Relaxed structures from a DFT study of CH3N(CH2)CHCHN(CH2)CH2 adsorbed on Ni-terminated δ-Ni2Si(100) (axes b < a < c)

They can include metastable forms and reference structures, such as a clean host or a free molecule. Learned potentials proposed many of the starting structures, and made any amorphous part.

A slab (C6H11N2Ni48Si24), relaxed in rev-vdW-DF2 with the first 32 atoms held:
91
Lattice="10.2355 0 0 -0.551 10.2207 0 0 0 22.5" pbc="T T F"
Ni 0.311 1.679 6
Ni 7.85 4.234 6
Ni 5.154 6.789 6
Ni 2.457 9.344 6
Ni 4.737 0.949 6.646
Ni 2.041 3.504 6.646
Ni 9.58 6.059 6.646
Ni 6.883 8.614 6.646
Si 9.008 0.055 6.872
Si 6.311 2.61 6.872
Si 3.615 5.165 6.872
Si 0.918 7.72 6.872
Si 2.542 1.332 7.232
Si -0.155 3.887 7.232
Si 7.384 6.443 7.232
Si 4.687 8.998 7.232
Ni 8.507 2.226 7.459
Ni 5.81 4.782 7.459
Ni 3.114 7.337 7.459
Ni 0.417 9.892 7.459
Ni 6.777 0.401 8.104
Ni 4.081 2.956 8.104
Ni 1.384 5.511 8.104
Ni 8.923 8.067 8.104
Ni 0.762 2.154 8.508
Ni 8.3 4.709 8.508
Ni 5.604 7.264 8.508
Ni 2.907 9.819 8.508
Ni 9.268 0.329 9.154
Ni 6.571 2.884 9.154
Ni 3.874 5.439 9.154
Ni 1.178 7.994 9.154
Si 4.977 1.223 9.298
Si 7.145 8.877 9.293
Si 2.29 3.777 9.377
Si 9.849 6.324 9.352
Si 8.751 2.488 9.731
Si 6.04 5.035 9.773
Si 3.342 7.583 9.789
Si 0.637 10.14 9.806
Ni 7.633 6.687 9.915
Ni 4.939 9.265 9.892
Ni 2.759 1.571 9.955
Ni 0.086 4.13 9.96
Ni 4.442 3.422 10.524
Ni 1.804 5.948 10.531
Ni 7.274 0.865 10.599
Ni 9.361 8.478 10.552
Ni 7.902 4.25 11.025
Ni 5.202 6.868 11.017
Ni 0.214 1.736 11.106
Ni 2.508 9.381 11.056
Ni 4.748 0.921 11.526
Ni 6.901 8.601 11.505
Ni 2.046 3.431 11.634
Ni 9.555 6.043 11.583
Si 6.279 2.596 11.868
Si 8.965 0.026 12.135
Ni 5.778 4.806 12.157
Ni 3.088 7.284 12.224
Si 4.673 8.954 12.198
Ni 0.414 9.879 12.214
Si 2.589 1.309 12.305
Si -0.173 3.865 12.287
Si 3.533 5.061 12.307
Si 7.38 6.449 12.25
Si 0.847 7.653 12.284
Ni 8.396 2.279 12.575
Ni 6.731 0.293 12.926
Ni 1.344 5.473 12.89
Ni 4.253 2.917 12.981
Ni 8.861 8.06 12.984
C 7.679 2.793 14.444
H 5.66 7.75 14.417
H 7.559 3.882 14.488
C 5.243 2.865 14.766
H 8.562 0.528 14.878
C 6.414 0.752 14.892
N 6.468 2.16 14.864
C 8.482 8.302 14.937
C 7.062 10.219 14.92
H 8.534 2.469 15.057
H 5.373 3.901 15.095
H 5.464 0.347 15.241
H 9.306 8.965 15.237
H 4.45 2.345 15.324
N 7.224 8.901 15.256
H 8.569 7.322 15.424
C 6.078 8.029 15.405
H 6.389 7.115 15.926
H 5.294 8.525 15.992

A slab (C6H11N2Ni48Si24), relaxed in rev-vdW-DF2 with the first 32 atoms held:
91
Lattice="10.2355 0 0 -0.551 10.2207 0 0 0 22.5" pbc="T T F"
Ni 0.311 1.679 6
Ni 7.85 4.234 6
Ni 5.154 6.789 6
Ni 2.457 9.344 6
Ni 4.737 0.949 6.646
Ni 2.041 3.504 6.646
Ni 9.58 6.059 6.646
Ni 6.883 8.614 6.646
Si 9.008 0.055 6.872
Si 6.311 2.61 6.872
Si 3.615 5.165 6.872
Si 0.918 7.72 6.872
Si 2.542 1.332 7.232
Si -0.155 3.887 7.232
Si 7.384 6.443 7.232
Si 4.687 8.998 7.232
Ni 8.507 2.226 7.459
Ni 5.81 4.782 7.459
Ni 3.114 7.337 7.459
Ni 0.417 9.892 7.459
Ni 6.777 0.401 8.104
Ni 4.081 2.956 8.104
Ni 1.384 5.511 8.104
Ni 8.923 8.067 8.104
Ni 0.762 2.154 8.508
Ni 8.3 4.709 8.508
Ni 5.604 7.264 8.508
Ni 2.907 9.819 8.508
Ni 9.268 0.329 9.154
Ni 6.571 2.884 9.154
Ni 3.874 5.439 9.154
Ni 1.178 7.994 9.154
Si 2.294 3.776 9.344
Si 7.124 8.886 9.273
Si 4.995 1.205 9.39
Si 9.849 6.332 9.357
Si 8.752 2.473 9.771
Si 6.034 5.032 9.78
Si 3.333 7.58 9.782
Si 0.645 10.126 9.8
Ni 2.777 1.579 9.932
Ni 0.082 4.133 9.934
Ni 7.632 6.704 9.884
Ni 4.914 9.226 9.968
Ni 7.206 0.846 10.531
Ni 4.474 3.393 10.53
Ni 1.788 5.935 10.522
Ni 9.354 8.495 10.578
Ni 0.378 1.729 11.05
Ni 7.906 4.31 11.011
Ni 5.197 6.859 11.033
Ni 2.478 9.395 11.047
Ni 6.91 8.656 11.489
Ni 4.717 0.804 11.631
Ni 2.058 3.498 11.585
Ni 9.556 6.068 11.593
Si 6.238 2.569 11.986
Si 8.979 0.033 12.193
Ni 8.506 2.264 12.183
Ni 5.797 4.775 12.187
Si 7.349 6.46 12.177
Ni 3.054 7.329 12.153
Si 2.564 1.338 12.265
Si -0.135 3.901 12.266
Si 3.567 5.12 12.273
Ni 0.406 9.88 12.256
Si 0.798 7.668 12.352
Si 4.858 8.803 12.512
Ni 6.802 0.51 12.888
Ni 1.366 5.502 12.896
Ni 4.136 2.939 12.968
Ni 8.745 8.063 13.019
H 5.486 7.115 14.373
C 5.339 8.202 14.427
H 7.573 2.959 14.547
H 4.948 0.243 14.786
C 7.792 8.168 14.816
C 7.102 0.012 14.906
C 5.904 0.759 14.866
C 4.513 2.71 14.924
N 6.54 8.84 14.913
H 4.485 8.417 15.088
H 3.678 2.074 15.249
N 5.76 2.078 15.218
H 7.692 7.136 15.175
H 8.033 0.46 15.257
H 4.467 3.695 15.403
H 8.554 8.716 15.39
C 6.934 2.9 15.452
H 6.613 3.914 15.717
H 7.529 2.481 16.278

A slab (C6H11N2Ni48Si24), relaxed in rev-vdW-DF2 with the first 32 atoms held:
91
Lattice="10.2355 0 0 -0.551 10.2207 0 0 0 22.5" pbc="T T F"
Ni 0.311 1.679 6
Ni 7.85 4.234 6
Ni 5.154 6.789 6
Ni 2.457 9.344 6
Ni 4.737 0.949 6.646
Ni 2.041 3.504 6.646
Ni 9.58 6.059 6.646
Ni 6.883 8.614 6.646
Si 9.008 0.055 6.872
Si 6.311 2.61 6.872
Si 3.615 5.165 6.872
Si 0.918 7.72 6.872
Si 2.542 1.332 7.232
Si -0.155 3.887 7.232
Si 7.384 6.443 7.232
Si 4.687 8.998 7.232
Ni 8.507 2.226 7.459
Ni 5.81 4.782 7.459
Ni 3.114 7.337 7.459
Ni 0.417 9.892 7.459
Ni 6.777 0.401 8.104
Ni 4.081 2.956 8.104
Ni 1.384 5.511 8.104
Ni 8.923 8.067 8.104
Ni 0.762 2.154 8.508
Ni 8.3 4.709 8.508
Ni 5.604 7.264 8.508
Ni 2.907 9.819 8.508
Ni 9.268 0.329 9.154
Ni 6.571 2.884 9.154
Ni 3.874 5.439 9.154
Ni 1.178 7.994 9.154
Si 4.988 1.222 9.306
Si 7.143 8.881 9.28
Si 2.295 3.781 9.352
Si 9.845 6.33 9.354
Si 8.74 2.467 9.779
Si 6.032 5.021 9.791
Si 3.333 7.569 9.799
Si 0.641 10.124 9.793
Ni 2.772 1.58 9.92
Ni 0.079 4.135 9.936
Ni 7.622 6.687 9.912
Ni 4.918 9.242 9.877
Ni 1.799 5.948 10.54
Ni 7.188 0.831 10.556
Ni 4.472 3.403 10.553
Ni 9.35 8.48 10.577
Ni 0.363 1.728 11.045
Ni 7.893 4.28 11.036
Ni 2.497 9.38 11.048
Ni 5.183 6.828 11.054
Ni 4.728 0.916 11.522
Ni 6.864 8.6 11.481
Ni 2.046 3.485 11.587
Ni 9.554 6.057 11.588
Si 6.25 2.549 12.091
Si 8.41 10.211 12.124
Si 2.557 1.327 12.245
Ni 8.491 2.208 12.21
Ni 5.79 4.766 12.226
Si 7.366 6.446 12.228
Ni 3.068 7.299 12.245
Si 4.675 8.962 12.179
Ni 0.41 9.874 12.23
Si -0.163 3.877 12.262
Si 3.553 5.076 12.326
Si 0.816 7.652 12.343
Ni 6.753 0.349 12.935
Ni 1.347 5.472 12.904
Ni 4.118 2.884 13.002
Ni 8.81 8.079 13
H 7.404 2.896 14.65
C 5.917 0.553 14.931
C 4.38 2.409 14.939
C 8.249 8.332 14.898
H 4.467 10.159 14.881
C 6.654 10.182 14.88
N 6.876 8.775 15.078
H 8.085 0.542 15.156
H 3.592 1.678 15.17
N 5.658 1.853 15.283
H 6.14 6.856 15.263
C 5.901 7.917 15.26
H 8.915 9.097 15.32
H 8.379 7.378 15.425
H 4.873 8.252 15.358
C 6.762 2.761 15.544
H 4.218 3.338 15.502
H 6.355 3.74 15.823
H 7.378 2.375 16.37

A slab (C6H11N2Ni48Si24), relaxed in rev-vdW-DF2 with the first 32 atoms held:
91
Lattice="10.2355 0 0 -0.551 10.2207 0 0 0 22.5" pbc="T T F"
Ni 0.311 1.679 6
Ni 7.85 4.234 6
Ni 5.154 6.789 6
Ni 2.457 9.344 6
Ni 4.737 0.949 6.646
Ni 2.041 3.504 6.646
Ni 9.58 6.059 6.646
Ni 6.883 8.614 6.646
Si 9.008 0.055 6.872
Si 6.311 2.61 6.872
Si 3.615 5.165 6.872
Si 0.918 7.72 6.872
Si 2.542 1.332 7.232
Si -0.155 3.887 7.232
Si 7.384 6.443 7.232
Si 4.687 8.998 7.232
Ni 8.507 2.226 7.459
Ni 5.81 4.782 7.459
Ni 3.114 7.337 7.459
Ni 0.417 9.892 7.459
Ni 6.777 0.401 8.104
Ni 4.081 2.956 8.104
Ni 1.384 5.511 8.104
Ni 8.923 8.067 8.104
Ni 0.762 2.154 8.508
Ni 8.3 4.709 8.508
Ni 5.604 7.264 8.508
Ni 2.907 9.819 8.508
Ni 9.268 0.329 9.154
Ni 6.571 2.884 9.154
Ni 3.874 5.439 9.154
Ni 1.178 7.994 9.154
Si 4.987 1.21 9.288
Si 2.281 3.775 9.299
Si 7.15 8.879 9.341
Si 9.839 6.334 9.384
Si 8.754 2.487 9.728
Si 6.057 5.044 9.755
Si 3.337 7.594 9.785
Si 0.632 10.136 9.817
Ni 2.763 1.571 9.902
Ni 7.627 6.692 9.948
Ni 4.945 9.265 9.923
Ni 0.08 4.135 9.95
Ni 4.469 3.409 10.496
Ni 9.353 8.492 10.539
Ni 7.312 0.849 10.602
Ni 1.765 5.97 10.559
Ni 7.917 4.242 11.031
Ni 5.191 6.862 11.026
Ni 0.187 1.706 11.136
Ni 2.51 9.405 11.051
Ni 4.721 0.944 11.513
Ni 2.023 3.439 11.52
Ni 9.58 6.022 11.635
Ni 6.874 8.628 11.575
Si 6.295 2.585 11.823
Si 3.551 5.125 11.984
Ni 5.802 4.791 12.143
Si 8.945 0.031 12.249
Si 2.527 1.325 12.233
Ni 3.068 7.321 12.221
Si 4.66 8.964 12.243
Ni 0.41 9.84 12.239
Si -0.162 3.846 12.278
Si 7.38 6.455 12.282
Si 0.843 7.597 12.392
Ni 8.384 2.266 12.63
Ni 4.142 2.982 12.869
Ni 8.879 8.063 12.908
Ni 6.621 0.37 12.955
Ni 1.456 5.346 13.013
C 7.728 2.684 14.509
H 4.475 6.084 14.52
H 5.865 4.339 14.646
C 5.414 3.346 14.703
H 7.916 3.746 14.714
C 6.031 0.966 14.75
N 6.355 2.357 14.834
C 1.897 4.523 14.843
C 3.997 3.271 14.887
H 1.443 3.526 14.859
H 4.99 0.768 15.021
H 8.396 2.037 15.098
H 3.519 2.353 15.241
N 3.271 4.443 15.175
H 6.728 0.379 15.371
C 3.974 5.69 15.428
H 1.372 5.231 15.504
H 3.241 6.441 15.746
H 4.723 5.544 16.221

A slab (C6H11N2Ni48Si24), relaxed in rev-vdW-DF2 with the first 32 atoms held:
91
Lattice="10.2355 0 0 -0.551 10.2207 0 0 0 22.5" pbc="T T F"
Ni 0.311 1.679 6
Ni 7.85 4.234 6
Ni 5.154 6.789 6
Ni 2.457 9.344 6
Ni 4.737 0.949 6.646
Ni 2.041 3.504 6.646
Ni 9.58 6.059 6.646
Ni 6.883 8.614 6.646
Si 9.008 0.055 6.872
Si 6.311 2.61 6.872
Si 3.615 5.165 6.872
Si 0.918 7.72 6.872
Si 2.542 1.332 7.232
Si -0.155 3.887 7.232
Si 7.384 6.443 7.232
Si 4.687 8.998 7.232
Ni 8.507 2.226 7.459
Ni 5.81 4.782 7.459
Ni 3.114 7.337 7.459
Ni 0.417 9.892 7.459
Ni 6.777 0.401 8.104
Ni 4.081 2.956 8.104
Ni 1.384 5.511 8.104
Ni 8.923 8.067 8.104
Ni 0.762 2.154 8.508
Ni 8.3 4.709 8.508
Ni 5.604 7.264 8.508
Ni 2.907 9.819 8.508
Ni 9.268 0.329 9.154
Ni 6.571 2.884 9.154
Ni 3.874 5.439 9.154
Ni 1.178 7.994 9.154
Si 4.992 1.22 9.335
Si 2.292 3.776 9.339
Si 7.141 8.881 9.302
Si 9.839 6.333 9.362
Si 6.055 5.038 9.737
Si 8.733 2.478 9.788
Si 3.349 7.578 9.795
Si 0.651 10.129 9.785
Ni 2.786 1.589 9.925
Ni 0.072 4.137 9.946
Ni 7.62 6.689 9.93
Ni 4.92 9.24 9.921
Ni 7.183 0.832 10.534
Ni 1.792 5.966 10.525
Ni 4.553 3.458 10.562
Ni 9.35 8.482 10.55
Ni 0.359 1.716 11.03
Ni 2.508 9.395 11.039
Ni 7.8 4.279 11.076
Ni 5.193 6.721 11.1
Ni 6.847 8.593 11.509
Ni 4.728 0.917 11.566
Ni 2.02 3.47 11.568
Ni 9.529 6.036 11.598
Si 6.257 2.528 12.131
Si 3.559 5.102 12.118
Si 8.395 10.205 12.114
Ni 8.494 2.203 12.194
Ni 3.079 7.323 12.225
Ni 0.405 9.862 12.2
Si 2.535 1.311 12.265
Si -0.176 3.87 12.284
Si 7.348 6.454 12.254
Si 0.821 7.638 12.298
Si 4.694 8.977 12.259
Ni 5.768 4.713 12.571
Ni 4.036 2.906 12.9
Ni 1.363 5.461 12.869
Ni 6.793 0.367 12.959
Ni 8.852 8.096 12.976
C 5.803 4.439 14.589
H 6.859 4.17 14.734
H 3.658 6.582 14.693
C 7.231 0.07 14.896
C 8.474 8.619 14.889
H 5.147 3.639 14.969
H 7.444 6.308 15.021
H 9.114 9.483 15.101
H 8.004 0.793 15.181
N 5.495 5.669 15.232
C 6.43 6.658 15.209
N 7.118 8.963 15.154
C 6.162 7.999 15.318
H 6.275 0.269 15.401
H 5.144 8.373 15.42
C 4.111 5.99 15.518
H 8.787 7.754 15.49
H 3.539 5.06 15.62
H 4.049 6.568 16.451
